Relaxed point defects in FePd3 (I4/mmm)

Each is one defect in a periodic cell, named by the atoms that it adds and removes. Nearby atoms may have rearranged, and its site needn't be the most stable one. Unless it was free, the lattice is the bulk crystal's, which may come from another functional.

One Fe vacancy (Fe15Pd48, net moment 63.6 μB), relaxed in r2SCAN:
63
Lattice="0 7.7644 7.6382 7.7644 0 7.6382 15.5288 15.5288 15.2764" pbc="T T T"
Pd 3.882 0 3.819
Fe 1.939 1.939 3.814
Pd 0 3.882 3.819
Pd 3.882 3.882 3.819
Pd 3.88 1.942 5.729
Pd 1.942 3.88 5.729
Pd 5.822 3.884 5.729
Pd 3.884 5.822 5.729
Pd 5.828 1.936 7.638
Fe 3.882 3.882 7.638
Fe 7.764 3.871 7.638
Pd 1.936 5.828 7.638
Pd 5.824 5.824 7.638
Fe 3.871 7.764 7.638
Fe 7.764 7.764 7.638
Pd 5.822 3.884 9.547
Pd 3.884 5.822 9.547
Pd 7.764 5.825 9.547
Pd 5.825 7.764 9.547
Pd 9.704 7.764 9.547
Pd 7.764 9.704 9.547
Fe 9.704 5.825 11.462
Pd 7.764 7.764 11.465
Pd 11.647 7.764 11.457
Fe 5.825 9.704 11.462
Fe 9.704 9.704 11.462
Pd 7.764 11.647 11.457
Pd 11.647 11.647 11.457
Pd 7.764 5.822 13.36
Pd 5.822 7.764 13.36
Pd 9.706 7.764 13.36
Pd 7.764 9.706 13.36
Pd 11.648 9.707 13.368
Pd 9.707 11.648 13.368
Pd 13.586 11.645 13.368
Pd 11.645 13.586 13.368
Pd 9.7 9.7 15.276
Pd 13.588 9.705 15.276
Fe 11.647 11.647 15.276
Fe 15.529 11.657 15.276
Pd 9.705 13.588 15.276
Pd 13.593 13.593 15.276
Fe 11.657 15.529 15.276
Pd 11.648 9.707 17.185
Pd 9.707 11.648 17.185
Pd 13.586 11.645 17.185
Pd 11.645 13.586 17.185
Pd 15.529 13.587 17.193
Pd 13.587 15.529 17.193
Pd 17.471 15.529 17.193
Pd 15.529 17.471 17.193
Fe 13.589 13.589 19.09
Fe 17.468 13.589 19.09
Pd 15.529 15.529 19.087
Fe 13.589 17.468 19.09
Pd 15.529 13.589 21.006
Pd 13.589 15.529 21.006
Pd 17.469 15.529 21.006
Pd 15.529 17.469 21.006
Pd 17.469 17.469 22.915
Pd 19.409 17.471 24.823
Pd 17.471 19.409 24.823
Fe 21.354 21.354 26.739
